Relaxed surfaces of SeS7Cd2Mg6 (I4/mmm)

Miller indices refer to the conventional cell with roughly a = 7.4 Å, c = 10.7 Å. A slab's termination, or an adsorbate's site, needn't be the most stable one. Unless it was free, the lattice is the bulk crystal's, which may come from another functional.

A (001) slab (4 Cd, 12 Mg, 14 S and 2 Se atoms), relaxed in r2SCAN with the first 16 atoms held:
32
Lattice="7.5182 0 0 0 7.5182 0 0 0 22.394" pbc="T T F"
Cd 3.759 3.759 9.82
Cd 0 0 9.882
Mg 3.759 0 9.851
S 1.88 1.88 9.851
S 5.639 1.88 9.851
Mg 0 3.759 9.851
S 1.88 5.639 9.851
S 5.639 5.639 9.851
S 0 0 12.512
S 3.759 0 12.512
Mg 1.854 1.854 12.512
Mg 5.664 1.854 12.512
S 0 3.759 12.512
Se 3.759 3.759 12.512
Mg 1.854 5.664 12.512
Mg 5.664 5.664 12.512
Se 0 0 6.92
S 3.759 3.759 7.069
S 3.759 0 7.261
Mg 1.903 1.903 7.346
Mg 5.615 1.903 7.346
S 0 3.759 7.261
Mg 1.903 5.615 7.346
Mg 5.615 5.615 7.346
Mg 3.759 0 14.985
Mg 0 3.759 14.985
Cd 0 0 15.196
S 1.874 1.874 15.192
S 5.645 1.874 15.192
Cd 3.759 3.759 15.235
S 1.874 5.645 15.192
S 5.645 5.645 15.192

A (110) slab (4 Cd, 12 Mg, 14 S and 2 Se atoms), relaxed in r2SCAN with the first 16 atoms held:
32
Lattice="7.5222 0 0 -0.0079 7.5222 0 0 0 22.3898" pbc="T T F"
Mg 3.761 0 9.848
S 1.879 1.881 9.848
S 5.64 1.881 9.848
Mg -0.004 3.761 9.848
Mg 3.757 3.761 9.813
S 1.875 5.642 9.848
S 5.636 5.642 9.848
Mg 0 0 9.884
S 0 0 12.506
S 3.761 0 12.506
Mg 1.853 1.855 12.506
Cd 5.662 1.858 12.506
S -0.004 3.761 12.506
Se 3.757 3.761 12.506
Cd 1.852 5.664 12.506
Mg 5.661 5.667 12.506
Se 0 0 6.965
S 3.761 0 7.221
Cd 5.621 1.899 7.201
S -0.004 3.761 7.221
S 3.757 3.761 7.17
Cd 1.893 5.623 7.201
Mg 1.904 1.906 7.366
Mg 5.61 5.616 7.366
Mg 0 0 15.045
Mg 3.761 0 15.006
Mg -0.004 3.761 15.006
S 1.866 1.868 15.136
Mg 3.757 3.761 15.101
S 5.648 5.654 15.136
S 5.641 1.879 15.295
S 1.873 5.643 15.295

A (111) slab (10 Cd, 30 Mg, 35 S and 5 Se atoms), relaxed in r2SCAN with the first 32 atoms held:
80
Lattice="10.6323 0 0 -5.3162 11.8973 0 0 0 27.4588" pbc="T T F"
Se 0 2.385 11.946
Mg 2.694 2.385 11.946
S 5.316 2.385 11.946
Mg 7.939 2.385 11.946
S -2.658 8.334 11.946
S 2.658 8.334 11.946
Mg 5.316 8.35 11.914
Mg 0 8.318 11.978
Cd 5.316 4.738 13.121
Cd 0 4.794 13.149
S 2.658 4.766 13.135
S 7.974 4.766 13.135
Mg -2.658 10.715 13.135
S 0 10.715 13.135
Mg 2.658 10.715 13.135
S 5.316 10.715 13.135
S 2.658 1.198 14.324
Mg 5.316 1.214 14.292
S 7.974 1.198 14.324
Mg -2.623 7.146 14.324
S 0 7.146 14.324
Mg 2.623 7.146 14.324
Se 5.316 7.146 14.324
Mg 0 1.182 14.356
S 0 3.578 15.513
Mg 2.658 3.578 15.513
S 5.316 3.578 15.513
Mg 7.974 3.578 15.513
S -2.658 9.527 15.513
Cd 0 9.499 15.499
S 2.658 9.527 15.513
Cd 5.316 9.555 15.527
Se 5.316 4.613 7.128
S 0 4.751 7.283
Mg 2.613 4.934 7.632
Mg 8.019 4.934 7.632
Cd 0 7.109 8.337
Cd 5.316 7.064 8.334
S -2.7 7.263 8.392
S 2.7 7.263 8.392
Se 0 9.594 9.321
S 5.316 9.526 9.541
S 2.657 3.665 9.691
S 7.976 3.665 9.691
Mg 5.316 3.834 9.667
Mg 0 3.885 9.653
Mg -2.709 9.498 9.747
Mg 2.709 9.498 9.747
Mg -2.668 6.008 10.781
Mg 2.668 6.008 10.781
S 5.316 6.039 10.816
S 0 6.076 10.826
Cd 5.316 11.804 10.761
S -2.641 11.861 10.787
Cd 0 11.856 10.787
S 2.641 11.861 10.787
S 0 0.002 16.625
Se 5.316 0.006 16.625
Mg 5.316 6.043 16.623
Mg 0 6.067 16.568
Mg 2.613 -0.001 16.672
Mg 8.019 -0.001 16.672
S -2.64 5.977 16.658
S 2.64 5.977 16.658
Mg -2.658 8.303 17.689
Mg 2.658 8.303 17.689
S 2.648 2.358 17.892
S 7.984 2.358 17.892
Cd 0 2.262 18
Cd 5.316 2.283 18.037
S 0 8.214 17.989
S 5.316 8.216 17.997
Mg 0 10.625 18.921
Mg 5.316 10.654 18.876
S -2.674 10.521 18.964
S 2.674 10.521 18.964
Mg 2.655 0.872 19.849
Mg 7.977 0.872 19.849
S 0 0.913 20.239
S 5.316 0.907 20.269

A (310) slab (10 Cd, 30 Mg, 35 S and 5 Se atoms), relaxed in r2SCAN with the first 32 atoms held:
80
Lattice="10.6435 0 0 -5.3218 11.8873 0 0 0 27.5038" pbc="T T F"
Mg 0 10.714 11.945
S 0 4.755 11.977
Cd 2.63 4.755 11.977
Se 5.322 4.755 11.977
Cd 8.014 4.755 11.977
S -2.661 10.699 11.977
S 2.661 10.699 11.977
Mg 5.322 10.683 12.009
Mg 0 7.101 13.15
S 0 1.189 13.165
Mg 2.661 1.189 13.165
S 5.322 1.189 13.165
Mg 7.983 1.189 13.165
S -2.661 7.132 13.165
S 2.661 7.132 13.165
Mg 5.322 7.164 13.181
Mg 0 3.582 14.322
S 2.661 3.566 14.354
Mg 5.322 3.55 14.386
S 7.983 3.566 14.354
Cd -2.692 9.51 14.354
Se 0 9.51 14.354
Cd 2.692 9.51 14.354
S 5.322 9.51 14.354
S 2.661 0 15.543
S 7.983 0 15.543
Mg -2.661 5.944 15.543
S 0 5.944 15.543
Mg 2.661 5.944 15.543
S 5.322 5.944 15.543
Mg 5.322 11.855 15.527
Mg 5.322 0.032 15.559
S 2.688 1.556 7.214
S 7.955 1.556 7.214
Mg 0 1.593 7.548
Mg 5.322 1.571 7.593
S 0 3.768 8.563
S 5.322 3.777 8.557
Mg 2.673 3.646 8.659
Mg 7.971 3.646 8.659
Cd 2.696 0.181 9.446
Cd 7.948 0.181 9.446
S -2.65 6.081 9.502
S 2.65 6.081 9.502
Se 5.322 11.775 9.46
S 5.322 0.054 9.568
Mg 5.322 6.045 9.728
Mg 0 6.007 9.782
Mg 5.322 2.341 10.805
Mg 0 2.38 10.806
S 0 8.301 10.832
S 2.641 2.376 10.88
S 8.003 2.376 10.88
S 5.322 8.307 10.859
Mg -2.659 8.214 10.957
Mg 2.659 8.214 10.957
S 5.322 2.411 16.733
Cd 2.695 2.458 16.727
Cd 7.949 2.458 16.727
S -2.684 8.218 16.667
S 2.684 8.218 16.667
Mg 5.322 8.26 16.694
Mg 0 8.242 16.764
Se 0 2.348 16.883
Mg 5.322 4.775 17.737
Mg 0 4.85 17.766
Mg -2.654 10.438 17.79
Mg 2.654 10.438 17.79
S 0 10.618 17.783
S 5.322 10.562 17.782
S 2.664 4.793 17.914
S 7.979 4.793 17.914
S 0 7.025 19.138
Cd -2.643 7.191 19.144
Cd 2.643 7.191 19.144
Se 5.322 6.862 19.433
Mg 0 9.396 19.859
Mg 5.322 9.389 19.882
S -2.636 9.608 20.168
S 2.636 9.608 20.168
